Relaxed structures from a DFT study of As on P's site at the coherent twin boundary on (111) in GaP (F-43m); a rotation twin

They can include metastable forms, forms that only their symmetry keeps from distorting, and reference structures, such as a clean host or a free molecule. Many lattices were held, and may come from another functional. Learned potentials proposed many of the starting structures, and made any amorphous part.

A periodic cell with the fault and a point defect at one site (1 As, 144 Ga and 143 P atoms), relaxed in r2SCAN:
288
Lattice="11.5961 -6.695 0 0 13.3901 0 0 0 37.8991" pbc="T T T"
P 11.594 -6.693 2.352
P 5.793 -3.344 2.351
P 9.66 -3.345 2.351
P 3.863 0.003 2.351
P 7.728 0.002 2.353
P 11.594 0 2.351
P 1.93 3.35 2.351
P 9.661 3.349 2.351
P 5.798 3.351 2.351
P 3.863 6.697 2.353
P 7.728 6.698 2.351
P 1.93 10.044 2.351
Ga 7.726 -4.46 3.137
Ga 11.594 -4.46 3.139
Ga 1.931 -1.114 3.139
Ga 5.795 -1.113 3.141
Ga 9.661 -1.114 3.141
Ga 3.865 2.235 3.137
Ga 7.73 2.234 3.141
Ga 11.594 2.231 3.137
Ga 1.931 5.581 3.142
Ga 5.796 5.582 3.141
Ga 9.661 5.581 3.139
Ga 3.863 8.929 3.141
P 7.725 -4.458 5.502
P 1.932 -1.114 5.505
P 5.796 -1.113 5.508
P 9.663 -1.114 5.509
P -0.001 2.235 5.505
P 3.869 2.236 5.502
P 7.731 2.234 5.509
P 1.932 5.581 5.509
P 5.798 5.582 5.509
P 9.662 5.582 5.505
P -0.001 8.924 5.502
P 3.864 8.929 5.508
Ga 9.657 -5.573 6.286
Ga 3.864 -2.229 6.298
Ga 7.73 -2.228 6.296
Ga 1.938 1.122 6.286
Ga 5.798 1.119 6.296
Ga 9.663 1.117 6.297
Ga 0 4.465 6.298
Ga 3.866 4.466 6.296
Ga 7.732 4.466 6.298
Ga 1.932 7.812 6.296
Ga 5.797 7.814 6.296
Ga 0 11.154 6.286
P 9.656 -5.572 8.648
P 1.941 1.123 8.649
P 0.001 11.151 8.648
P 3.865 -2.229 8.664
P 7.73 -2.229 8.662
P 5.799 1.119 8.662
P 9.664 1.118 8.663
P 0.001 4.465 8.665
P 3.867 4.466 8.662
P 7.732 4.466 8.664
P 1.932 7.812 8.662
P 5.798 7.814 8.663
Ga 0.001 0.002 9.398
Ga 5.798 -3.345 9.458
Ga 9.663 -3.345 9.456
Ga 3.867 0.004 9.457
Ga 7.732 0.003 9.457
Ga 9.665 3.349 9.457
Ga 1.935 3.35 9.457
Ga 5.8 3.35 9.459
Ga 0.001 6.697 9.459
Ga 3.867 6.698 9.456
Ga 7.732 6.699 9.457
Ga 1.933 10.044 9.457
P 5.799 -3.345 11.837
P 9.657 -3.333 11.837
As 0.003 0.001 11.836
P 3.884 0.002 11.837
P 7.734 0.001 11.836
P 9.66 3.335 11.837
P 1.944 3.361 11.837
P 5.803 3.35 11.838
P 0.003 6.694 11.838
P 3.868 6.696 11.836
P 7.719 6.698 11.837
P 1.941 10.03 11.837
Ga 9.619 -5.55 12.649
Ga 3.867 -2.23 12.629
Ga 7.727 -2.224 12.629
Ga 1.983 1.144 12.649
Ga 5.81 1.119 12.629
Ga 9.664 1.109 12.63
Ga 0.003 4.463 12.63
Ga 3.874 4.471 12.63
Ga 7.735 4.466 12.629
Ga 1.938 7.803 12.629
Ga 5.792 7.814 12.63
Ga 0.003 11.105 12.649
P 9.661 -5.574 15.009
P 3.871 -2.233 14.995
P 7.734 -2.231 14.996
P 1.947 1.121 15.009
P 5.805 1.117 14.996
P 9.669 1.114 14.996
P 0.005 4.464 14.995
P 3.872 4.464 14.996
P 7.736 4.463 14.994
P 1.937 7.809 14.996
P 5.802 7.811 14.996
P 0.005 11.148 15.009
Ga 7.73 -4.461 15.794
Ga 1.94 -1.117 15.784
Ga 5.803 -1.115 15.784
Ga 9.667 -1.117 15.785
Ga 0.006 2.234 15.784
Ga 3.877 2.235 15.795
Ga 7.737 2.231 15.785
Ga 1.939 5.578 15.785
Ga 5.804 5.58 15.785
Ga 9.667 5.578 15.784
Ga 0.005 8.919 15.795
Ga 3.869 8.925 15.784
P 7.736 -4.463 18.159
P 1.94 -1.118 18.151
P 5.805 -1.118 18.151
P 9.67 -1.119 18.152
P 0.008 2.23 18.152
P 3.877 2.231 18.159
P 7.74 2.23 18.152
P 1.94 5.576 18.152
P 5.807 5.578 18.152
P 9.671 5.576 18.151
P 0.008 8.92 18.159
P 3.872 8.925 18.151
Ga 5.803 -3.348 18.943
Ga 9.671 -3.35 18.941
Ga 0.007 -0.002 18.94
Ga 3.873 -0.003 18.941
Ga 7.738 -0.002 18.94
Ga 1.941 3.345 18.942
Ga 5.809 3.348 18.944
Ga 9.672 3.345 18.942
Ga 0.007 6.689 18.944
Ga 3.874 6.692 18.939
Ga 7.739 6.693 18.942
Ga 1.941 10.04 18.941
P 5.8 -3.349 21.309
P 9.667 -3.35 21.308
P 0.003 -0.002 21.307
P 3.868 -0.003 21.308
P 7.734 -0.002 21.307
P 1.936 3.345 21.308
P 5.803 3.346 21.31
P 9.667 3.345 21.308
P 0.003 6.691 21.309
P 3.869 6.693 21.306
P 7.734 6.693 21.308
P 1.936 10.04 21.308
Ga 9.666 -5.581 22.096
Ga 3.867 -2.234 22.098
Ga 7.733 -2.234 22.095
Ga 1.935 1.113 22.096
Ga 5.801 1.113 22.096
Ga 9.666 1.113 22.096
Ga 0.003 4.46 22.097
Ga 3.868 4.462 22.095
Ga 7.734 4.461 22.097
Ga 1.936 7.808 22.095
Ga 5.801 7.808 22.095
Ga 0.003 11.156 22.096
P 7.73 -2.234 24.462
P 1.932 1.113 24.462
P 5.798 1.114 24.462
P 9.663 1.114 24.462
P 0 4.461 24.463
P 3.865 4.461 24.462
P 7.731 4.461 24.463
P 1.932 7.808 24.462
P 5.798 7.809 24.462
P 9.664 7.809 24.462
P 0 11.156 24.462
P 3.865 11.156 24.463
Ga 3.864 2.229 25.25
Ga 1.932 5.577 25.25
Ga -0.001 8.925 25.25
Ga 3.864 8.924 25.25
Ga 7.73 8.924 25.25
Ga 5.797 -1.118 25.25
Ga 9.662 -1.118 25.25
Ga -0.001 2.229 25.251
Ga 7.73 2.229 25.251
Ga 5.797 5.577 25.25
Ga 9.663 5.577 25.251
Ga 1.932 12.272 25.251
P 11.594 -4.466 27.615
P 5.796 -1.118 27.615
P 9.661 -1.118 27.615
P 3.863 2.23 27.615
P 7.728 2.23 27.616
P 11.594 2.23 27.615
P 1.93 5.577 27.615
P 5.796 5.577 27.615
P 9.661 5.577 27.616
P 3.863 8.925 27.615
P 7.728 8.925 27.615
P 1.93 12.272 27.616
Ga 9.66 -3.349 28.408
Ga 3.862 -0.002 28.408
Ga 7.728 -0.002 28.409
Ga 11.593 -0.002 28.409
Ga 1.93 3.345 28.408
Ga 5.795 3.346 28.409
Ga 9.661 3.345 28.409
Ga 3.862 6.693 28.408
Ga 7.727 6.693 28.408
Ga 11.593 6.693 28.41
Ga 1.93 10.04 28.409
Ga 5.795 10.041 28.409
P 9.659 -3.348 30.786
P 3.861 -0.001 30.786
P 7.726 -0.001 30.787
P 11.592 -0.001 30.787
P 1.928 3.347 30.786
P 5.794 3.347 30.787
P 9.659 3.347 30.787
P 3.861 6.694 30.786
P 7.726 6.694 30.787
P 11.592 6.694 30.787
P 1.928 10.042 30.787
P 5.794 10.042 30.787
Ga 11.592 -4.464 31.577
Ga 5.793 -1.116 31.577
Ga 9.659 -1.117 31.577
Ga 3.861 2.231 31.577
Ga 7.726 2.231 31.577
Ga 11.591 2.231 31.577
Ga 1.928 5.578 31.577
Ga 5.793 5.579 31.577
Ga 9.659 5.578 31.577
Ga 3.861 8.926 31.576
Ga 7.726 8.926 31.577
Ga 1.928 12.273 31.577
P 11.59 -4.463 33.941
P 5.792 -1.115 33.942
P 9.658 -1.116 33.941
P 3.86 2.232 33.942
P 7.725 2.232 33.942
P 11.59 2.232 33.942
P 1.927 5.579 33.941
P 5.792 5.58 33.941
P 9.658 5.58 33.941
P 3.859 8.927 33.941
P 7.725 8.927 33.942
P 1.927 12.275 33.942
Ga 7.725 -2.231 34.73
Ga 11.59 -2.232 34.729
Ga 1.927 1.117 34.73
Ga 5.792 1.116 34.73
Ga 9.658 1.116 34.73
Ga 3.86 4.464 34.73
Ga 7.726 4.464 34.729
Ga 11.59 4.464 34.73
Ga 1.927 7.811 34.729
Ga 5.792 7.811 34.729
Ga 9.658 7.812 34.73
Ga 3.859 11.159 34.729
P 7.724 -2.23 37.096
P 11.59 -2.231 37.095
P 1.927 1.117 37.096
P 5.793 1.118 37.096
P 9.657 1.116 37.096
P 3.86 4.465 37.096
P 7.726 4.465 37.095
P 11.59 4.465 37.096
P 1.927 7.812 37.096
P 5.791 7.812 37.096
P 9.657 7.812 37.096
P 3.859 11.16 37.095
Ga 9.657 -3.346 37.884
Ga 3.86 0.002 37.884
Ga 7.725 0.002 37.885
Ga 11.591 0 37.884
Ga 1.927 3.349 37.884
Ga 5.794 3.35 37.884
Ga 9.658 3.349 37.884
Ga 3.859 6.696 37.885
Ga 7.724 6.697 37.884
Ga 11.59 6.697 37.885
Ga 1.927 10.044 37.884
Ga 5.791 10.045 37.884

A periodic cell with the fault and a point defect at one site (1 As, 144 Ga and 143 P atoms), relaxed in r2SCAN:
288
Lattice="11.5961 -6.695 0 0 13.3901 0 0 0 37.8991" pbc="T T T"
P 9.653 -3.342 2.345
P 3.861 0.003 2.35
P 1.927 3.351 2.35
P 5.797 3.353 2.346
P 1.927 10.04 2.346
P 11.591 -6.693 2.35
P 5.792 -3.345 2.353
P 7.726 0.003 2.352
P 11.59 0.003 2.352
P 9.658 3.351 2.353
P 3.86 6.697 2.352
P 7.725 6.698 2.353
Ga 7.725 -4.46 3.141
Ga 11.585 -4.457 3.13
Ga 5.793 -1.113 3.141
Ga 9.658 -1.114 3.141
Ga 3.866 2.238 3.13
Ga 7.726 2.235 3.141
Ga 11.591 2.234 3.141
Ga 1.927 5.581 3.141
Ga 5.793 5.582 3.141
Ga 9.658 5.582 3.142
Ga 3.859 8.929 3.141
Ga 1.928 12.27 3.13
P 11.581 -4.457 5.494
P 5.795 -1.116 5.508
P 9.659 -1.114 5.508
P 3.868 2.237 5.494
P 7.725 2.233 5.508
P 11.59 2.234 5.508
P 1.926 5.583 5.509
P 5.791 5.58 5.509
P 9.655 5.579 5.509
P 3.859 8.928 5.508
P 7.725 8.927 5.508
P 1.927 12.264 5.494
Ga 1.926 1.117 6.234
Ga 3.862 -2.23 6.298
Ga 7.728 -2.231 6.299
Ga 11.592 -2.229 6.298
Ga 5.793 1.115 6.297
Ga 9.657 1.117 6.296
Ga 3.857 4.465 6.298
Ga 7.723 4.464 6.299
Ga 11.588 4.465 6.298
Ga 1.926 7.814 6.299
Ga 5.792 7.812 6.296
Ga 9.656 7.811 6.298
P 7.728 -2.234 8.665
P 11.583 -2.219 8.666
As 1.927 1.115 8.66
P 5.81 1.114 8.665
P 9.659 1.115 8.661
P 11.582 4.447 8.665
P 3.868 4.476 8.665
P 7.722 4.461 8.666
P 1.928 7.812 8.666
P 5.792 7.81 8.661
P 9.642 7.809 8.665
P 3.867 11.143 8.665
Ga 9.659 -3.35 9.463
Ga 3.909 -0.029 9.479
Ga 7.736 -0.003 9.459
Ga 11.588 0.008 9.46
Ga 5.791 3.345 9.463
Ga 9.651 3.339 9.46
Ga 1.927 3.402 9.479
Ga 3.863 6.703 9.46
Ga 7.715 6.692 9.46
Ga 11.543 6.666 9.479
Ga 1.927 10.042 9.463
Ga 5.799 10.035 9.459
P 9.663 -3.351 11.841
P 7.731 -0.004 11.838
P 11.594 -0.001 11.839
P 5.794 3.344 11.842
P 9.658 3.344 11.839
P 3.863 6.695 11.839
P 7.726 6.692 11.839
P 1.93 10.041 11.842
P 5.797 10.039 11.839
P 3.872 -0.008 11.852
P 1.93 3.355 11.852
P 11.584 6.687 11.852
Ga 7.729 -2.235 12.63
Ga 11.591 -2.23 12.637
Ga 1.93 1.112 12.621
Ga 5.801 1.112 12.636
Ga 9.661 1.113 12.631
Ga 3.865 4.465 12.637
Ga 7.727 4.461 12.631
Ga 11.59 4.456 12.637
Ga 1.93 7.809 12.631
Ga 5.795 7.808 12.632
Ga 9.655 7.808 12.637
Ga 3.865 11.151 12.637
P 7.73 -2.235 14.996
P 11.594 -2.233 15.001
P 1.933 1.113 14.989
P 5.8 1.114 15
P 9.663 1.113 14.996
P 3.867 4.462 15
P 7.73 4.46 14.996
P 1.932 7.808 14.996
P 5.798 7.808 14.997
P 9.662 7.809 15
P -0.001 11.153 15
P 3.866 11.153 15
Ga 5.799 -1.119 15.785
Ga 9.661 -1.118 15.787
Ga 0.001 2.229 15.783
Ga 3.864 2.228 15.783
Ga 7.732 2.229 15.787
Ga 1.933 5.577 15.785
Ga 5.799 5.578 15.787
Ga 9.662 5.576 15.785
Ga 0 8.922 15.787
Ga 3.865 8.922 15.787
Ga 7.73 8.925 15.787
Ga 1.933 12.272 15.783
P 0.001 2.229 18.15
P 1.934 12.272 18.15
P 5.799 -1.119 18.152
P 9.664 -1.118 18.153
P 3.866 2.229 18.15
P 7.733 2.23 18.153
P 1.934 5.577 18.152
P 5.8 5.577 18.153
P 9.665 5.577 18.152
P 0.001 8.924 18.153
P 3.867 8.924 18.153
P 7.732 8.925 18.153
Ga 9.665 -3.35 18.939
Ga 3.866 -0.002 18.939
Ga 7.731 -0.002 18.941
Ga 1.934 3.345 18.939
Ga 5.799 3.345 18.94
Ga 9.665 3.346 18.941
Ga 0.001 6.692 18.941
Ga 3.866 6.692 18.941
Ga 7.732 6.693 18.941
Ga 1.934 10.04 18.939
Ga 5.799 10.04 18.941
Ga 0.002 13.388 18.939
P 9.669 -3.35 21.306
P 5.803 -3.35 21.307
P 0.006 -0.003 21.306
P 3.871 -0.003 21.306
P 7.736 -0.002 21.307
P 1.938 3.345 21.305
P 5.803 3.345 21.306
P 9.669 3.345 21.307
P 0.005 6.692 21.307
P 3.871 6.692 21.307
P 7.736 6.693 21.307
P 1.938 10.04 21.306
Ga 9.669 -5.582 22.094
Ga 3.87 -2.234 22.095
Ga 7.737 -2.234 22.095
Ga 1.938 1.113 22.094
Ga 5.803 1.113 22.095
Ga 9.669 1.114 22.095
Ga 0.005 4.46 22.095
Ga 3.87 4.46 22.094
Ga 7.736 4.461 22.095
Ga 1.938 7.808 22.095
Ga 5.804 7.808 22.095
Ga 0.006 11.156 22.095
P 9.67 -5.58 24.461
P 3.872 -2.233 24.461
P 7.738 -2.233 24.461
P 1.939 1.115 24.461
P 5.805 1.115 24.461
P 9.67 1.115 24.461
P 0.007 4.462 24.461
P 3.872 4.462 24.461
P 7.737 4.462 24.461
P 1.939 7.81 24.461
P 5.805 7.81 24.461
P 0.007 11.157 24.461
Ga 7.738 -4.465 25.249
Ga 1.939 -1.117 25.249
Ga 5.805 -1.117 25.249
Ga 9.67 -1.117 25.249
Ga 0.007 2.231 25.249
Ga 3.872 2.23 25.249
Ga 7.737 2.231 25.249
Ga 1.94 5.578 25.249
Ga 5.805 5.578 25.249
Ga 9.67 5.578 25.249
Ga 0.007 8.926 25.249
Ga 3.872 8.926 25.249
P 7.737 -4.462 27.614
P 1.939 -1.115 27.614
P 5.804 -1.115 27.614
P 9.669 -1.115 27.614
P 0.006 2.233 27.614
P 3.871 2.233 27.614
P 7.737 2.233 27.614
P 1.939 5.58 27.614
P 5.804 5.58 27.614
P 9.669 5.58 27.614
P 0.006 8.928 27.614
P 3.871 8.928 27.614
Ga 5.804 -3.347 28.408
Ga 9.669 -3.346 28.408
Ga 0.006 0.001 28.408
Ga 3.871 0.001 28.407
Ga 7.737 0.001 28.407
Ga 1.939 3.349 28.407
Ga 5.804 3.349 28.408
Ga 9.669 3.349 28.407
Ga 0.006 6.696 28.408
Ga 3.871 6.696 28.408
Ga 7.737 6.696 28.407
Ga 1.939 10.044 28.408
P 5.801 -3.345 30.786
P 9.667 -3.345 30.786
P 0.003 0.003 30.785
P 3.868 0.003 30.785
P 7.734 0.003 30.785
P 1.936 3.35 30.785
P 9.667 3.35 30.785
P 5.801 3.35 30.786
P 0.003 6.697 30.786
P 3.869 6.697 30.785
P 7.734 6.698 30.785
P 1.936 10.045 30.786
Ga 7.734 -4.461 31.575
Ga 1.936 -1.113 31.575
Ga 5.801 -1.113 31.575
Ga 9.666 -1.113 31.576
Ga 0.003 2.234 31.575
Ga 3.868 2.234 31.576
Ga 7.734 2.234 31.575
Ga 1.936 5.582 31.575
Ga 5.802 5.582 31.575
Ga 9.667 5.581 31.575
Ga 0.003 8.929 31.575
Ga 3.868 8.929 31.576
P 7.73 -4.46 33.94
P 1.933 -1.113 33.94
P 5.797 -1.112 33.939
P 9.663 -1.112 33.941
P 0 2.235 33.94
P 3.865 2.235 33.94
P 7.731 2.235 33.94
P 1.933 5.582 33.939
P 5.799 5.583 33.94
P 9.664 5.583 33.94
P 0 8.929 33.94
P 3.865 8.929 33.941
Ga 9.663 -5.576 34.728
Ga 3.865 -2.229 34.728
Ga 7.729 -2.228 34.727
Ga 1.933 1.119 34.729
Ga 5.798 1.119 34.728
Ga 9.663 1.119 34.729
Ga -0.001 4.467 34.728
Ga 3.865 4.467 34.728
Ga 7.732 4.468 34.728
Ga 1.933 7.813 34.727
Ga 5.798 7.814 34.729
Ga 0 11.161 34.728
P 9.66 -5.576 37.094
P 3.862 -2.229 37.094
P 7.725 -2.227 37.093
P 11.593 -2.229 37.094
P 1.93 1.119 37.095
P 5.795 1.12 37.094
P 9.66 1.119 37.096
P 3.863 4.467 37.094
P 7.73 4.468 37.094
P 11.593 4.466 37.094
P 1.929 7.812 37.093
P 5.795 7.814 37.096
Ga 11.592 -6.692 37.883
Ga 5.794 -3.344 37.885
Ga 9.657 -3.343 37.879
Ga 3.863 0.003 37.882
Ga 7.727 0.004 37.884
Ga 11.592 0.003 37.884
Ga 1.93 3.351 37.882
Ga 5.797 3.352 37.88
Ga 9.661 3.351 37.884
Ga 3.862 6.698 37.884
Ga 7.728 6.699 37.885
Ga 1.929 10.043 37.88

A periodic cell with the fault and a point defect at one site (1 As, 144 Ga and 143 P atoms), relaxed in r2SCAN:
288
Lattice="11.5961 -6.695 0 0 13.3901 0 0 0 37.8991" pbc="T T T"
P 9.66 -3.349 2.353
P 3.862 -0.002 2.353
P 7.727 -0.002 2.352
P 11.593 -0.002 2.352
P 1.929 3.346 2.353
P 5.794 3.346 2.353
P 9.66 3.346 2.352
P 3.862 6.693 2.353
P 7.728 6.693 2.352
P 11.593 6.693 2.353
P 1.93 10.041 2.353
P 5.795 10.041 2.353
Ga 11.593 -4.465 3.142
Ga 5.795 -1.117 3.142
Ga 9.66 -1.117 3.141
Ga 3.862 2.23 3.142
Ga 7.728 2.23 3.141
Ga 11.593 2.23 3.14
Ga 1.93 5.578 3.142
Ga 5.796 5.578 3.141
Ga 9.66 5.578 3.141
Ga 3.862 8.925 3.141
Ga 7.728 8.925 3.14
Ga 1.93 12.273 3.142
P 7.729 -4.463 5.507
P 1.932 -1.116 5.508
P 5.798 -1.116 5.508
P 9.662 -1.115 5.507
P 0 2.231 5.508
P 3.864 2.231 5.508
P 7.73 2.232 5.507
P 1.932 5.58 5.508
P 5.798 5.58 5.507
P 9.662 5.579 5.508
P -0.001 8.926 5.506
P 3.865 8.925 5.507
Ga 9.662 -5.578 6.294
Ga 7.731 -2.232 6.297
Ga 11.594 -2.231 6.294
Ga 1.932 1.116 6.299
Ga 5.799 1.116 6.294
Ga 9.663 1.116 6.297
Ga 3.866 4.464 6.294
Ga 7.73 4.464 6.297
Ga 1.932 7.811 6.297
Ga 5.798 7.811 6.297
Ga 0 11.157 6.294
Ga 3.865 11.157 6.294
P 9.662 -5.577 8.658
P 3.868 -2.233 8.659
P 7.733 -2.23 8.663
P 1.934 1.117 8.665
P 5.803 1.119 8.659
P 9.665 1.118 8.663
P -0.001 4.468 8.659
P 3.869 4.467 8.659
P 7.732 4.465 8.663
P 1.934 7.813 8.663
P 5.8 7.812 8.663
P 0.002 11.157 8.658
Ga 3.873 -0.001 9.448
Ga 1.934 3.356 9.448
Ga 11.593 6.693 9.447
Ga 5.801 -3.346 9.457
Ga 9.666 -3.346 9.456
Ga 7.733 0.002 9.457
Ga 5.799 3.349 9.456
Ga 9.665 3.35 9.457
Ga 0.002 6.698 9.457
Ga 3.867 6.698 9.457
Ga 7.733 6.696 9.457
Ga 1.935 10.045 9.456
P 5.802 -3.345 11.836
P 9.666 -3.345 11.835
P 3.878 -0.001 11.823
P 7.734 0.003 11.835
P 1.936 3.36 11.823
P 5.802 3.351 11.835
P 9.667 3.35 11.836
P 0.003 6.698 11.836
P 3.869 6.698 11.836
P 7.734 6.698 11.836
P 11.591 6.693 11.823
P 1.937 10.045 11.835
Ga 9.666 -5.575 12.626
Ga 3.868 -2.23 12.626
Ga 7.734 -2.228 12.627
Ga 1.936 1.119 12.569
Ga 5.803 1.12 12.627
Ga 9.667 1.119 12.626
Ga 0.001 4.466 12.627
Ga 3.87 4.466 12.627
Ga 7.735 4.467 12.627
Ga 1.936 7.813 12.627
Ga 5.801 7.813 12.626
Ga 0.004 11.16 12.626
P 7.734 -2.228 14.993
P 11.592 -2.214 14.994
As 1.938 1.119 14.995
P 5.818 1.12 14.994
P 9.668 1.12 14.992
P 3.879 4.481 14.994
P 7.737 4.467 14.994
P 11.594 4.452 14.993
P 1.938 7.813 14.993
P 5.803 7.814 14.992
P 9.653 7.815 14.994
P 3.878 11.147 14.993
Ga 7.727 -4.458 15.782
Ga 11.552 -4.431 15.803
Ga 5.802 -1.112 15.783
Ga 9.661 -1.106 15.782
Ga 7.744 2.237 15.782
Ga 3.919 2.264 15.803
Ga 1.937 5.582 15.784
Ga 5.81 5.589 15.783
Ga 9.669 5.582 15.783
Ga 0.002 8.921 15.782
Ga 3.873 8.92 15.783
Ga 1.938 12.221 15.803
P 5.804 -1.113 18.15
P 9.668 5.582 18.15
P 7.734 -4.46 18.15
P 11.592 -4.455 18.164
P 9.667 -1.113 18.15
P 3.879 2.24 18.164
P 7.736 2.236 18.15
P 1.938 5.583 18.15
P 5.804 5.583 18.151
P 0.006 8.928 18.15
P 3.87 8.928 18.151
P 1.938 12.267 18.164
Ga 5.802 -3.345 18.94
Ga 9.661 -3.341 18.95
Ga 0.003 0.002 18.939
Ga 3.872 0.002 18.939
Ga 7.736 0.005 18.939
Ga 9.669 3.35 18.939
Ga 1.937 3.353 18.938
Ga 0.003 6.697 18.939
Ga 3.871 6.697 18.94
Ga 7.736 6.699 18.94
Ga 1.937 10.038 18.95
Ga 5.809 3.354 18.95
P 5.8 -3.346 21.307
P 9.663 -3.345 21.314
P 0.002 0.001 21.306
P 3.868 0.001 21.306
P 7.733 0.002 21.306
P 1.935 3.349 21.306
P 9.667 3.349 21.306
P 5.804 3.351 21.314
P 0.003 6.696 21.306
P 3.868 6.696 21.307
P 7.734 6.697 21.307
P 1.936 10.04 21.313
Ga 9.665 -5.578 22.096
Ga 3.867 -2.23 22.096
Ga 7.731 -2.229 22.098
Ga 1.935 1.117 22.094
Ga 5.8 1.117 22.096
Ga 9.666 1.117 22.094
Ga 0.002 4.464 22.096
Ga 3.867 4.465 22.096
Ga 7.736 4.466 22.099
Ga 1.935 7.809 22.098
Ga 5.801 7.812 22.095
Ga 0.002 11.159 22.096
P 9.664 -5.58 24.462
P 3.866 -2.232 24.463
P 7.73 -2.232 24.464
P 1.933 1.116 24.461
P 5.798 1.115 24.462
P 9.664 1.115 24.461
P 0.001 4.463 24.462
P 3.865 4.463 24.463
P 7.732 4.464 24.464
P 1.933 7.809 24.464
P 5.798 7.811 24.462
P 0 11.158 24.462
Ga 1.933 -1.116 25.25
Ga 9.663 -1.117 25.25
Ga 0 2.231 25.25
Ga 7.731 2.231 25.25
Ga 0 8.926 25.25
Ga 7.731 -4.464 25.25
Ga 5.797 -1.116 25.252
Ga 3.865 2.231 25.25
Ga 1.933 5.578 25.252
Ga 5.798 5.579 25.25
Ga 9.664 5.579 25.252
Ga 3.865 8.926 25.25
P 11.594 -4.466 27.615
P 5.795 -1.118 27.617
P 9.661 -1.118 27.615
P 3.863 2.229 27.616
P 7.728 2.229 27.615
P 11.594 2.229 27.615
P 1.93 5.577 27.617
P 5.796 5.577 27.616
P 9.661 5.577 27.617
P 3.863 8.924 27.616
P 7.728 8.924 27.616
P 1.931 12.272 27.615
Ga 9.661 -3.35 28.408
Ga 3.863 -0.002 28.41
Ga 7.728 -0.003 28.409
Ga 11.593 -0.002 28.409
Ga 1.93 3.345 28.41
Ga 5.795 3.345 28.409
Ga 9.661 3.345 28.409
Ga 3.863 6.693 28.409
Ga 7.728 6.692 28.409
Ga 11.594 6.693 28.41
Ga 1.93 10.04 28.409
Ga 5.796 10.04 28.41
P 9.66 -3.351 30.787
P 3.861 -0.003 30.788
P 7.727 -0.003 30.787
P 11.592 -0.003 30.787
P 1.929 3.344 30.788
P 5.794 3.344 30.787
P 9.659 3.344 30.787
P 3.861 6.692 30.788
P 7.727 6.692 30.787
P 11.592 6.692 30.788
P 1.929 10.039 30.787
P 5.794 10.039 30.788
Ga 11.592 -4.466 31.577
Ga 5.794 -1.119 31.578
Ga 9.659 -1.119 31.577
Ga 3.861 2.228 31.578
Ga 7.727 2.228 31.577
Ga 11.592 2.229 31.577
Ga 1.929 5.576 31.577
Ga 5.794 5.576 31.578
Ga 9.659 5.576 31.577
Ga 3.861 8.924 31.578
Ga 7.727 8.923 31.577
Ga 1.929 12.271 31.578
P 11.591 -4.467 33.942
P 5.793 -1.12 33.942
P 9.658 -1.12 33.942
P 3.86 2.228 33.943
P 7.725 2.228 33.942
P 11.591 2.228 33.942
P 1.928 5.576 33.942
P 5.793 5.575 33.943
P 9.658 5.575 33.942
P 3.86 8.923 33.943
P 7.726 8.923 33.942
P 1.928 12.271 33.942
Ga 7.726 -2.235 34.73
Ga 11.591 -2.236 34.73
Ga 1.928 1.112 34.731
Ga 5.793 1.112 34.731
Ga 9.658 1.112 34.73
Ga 3.86 4.46 34.731
Ga 7.726 4.46 34.73
Ga 11.591 4.46 34.73
Ga 1.928 7.807 34.731
Ga 5.793 7.807 34.73
Ga 9.658 7.807 34.73
Ga 3.86 11.155 34.73
P 7.726 -2.235 37.097
P 11.591 -2.235 37.097
P 1.928 1.112 37.097
P 5.793 1.112 37.097
P 9.658 1.112 37.097
P 3.86 4.46 37.097
P 7.725 4.46 37.097
P 11.591 4.46 37.097
P 1.928 7.808 37.097
P 5.793 7.807 37.097
P 9.658 7.808 37.097
P 3.86 11.155 37.097
Ga 9.659 -3.351 37.885
Ga 3.86 -0.003 37.886
Ga 7.726 -0.003 37.885
Ga 11.591 -0.003 37.885
Ga 1.927 3.344 37.886
Ga 5.793 3.344 37.886
Ga 9.658 3.344 37.885
Ga 3.86 6.692 37.885
Ga 7.726 6.692 37.885
Ga 11.591 6.692 37.886
Ga 1.928 10.039 37.885
Ga 5.793 10.039 37.885
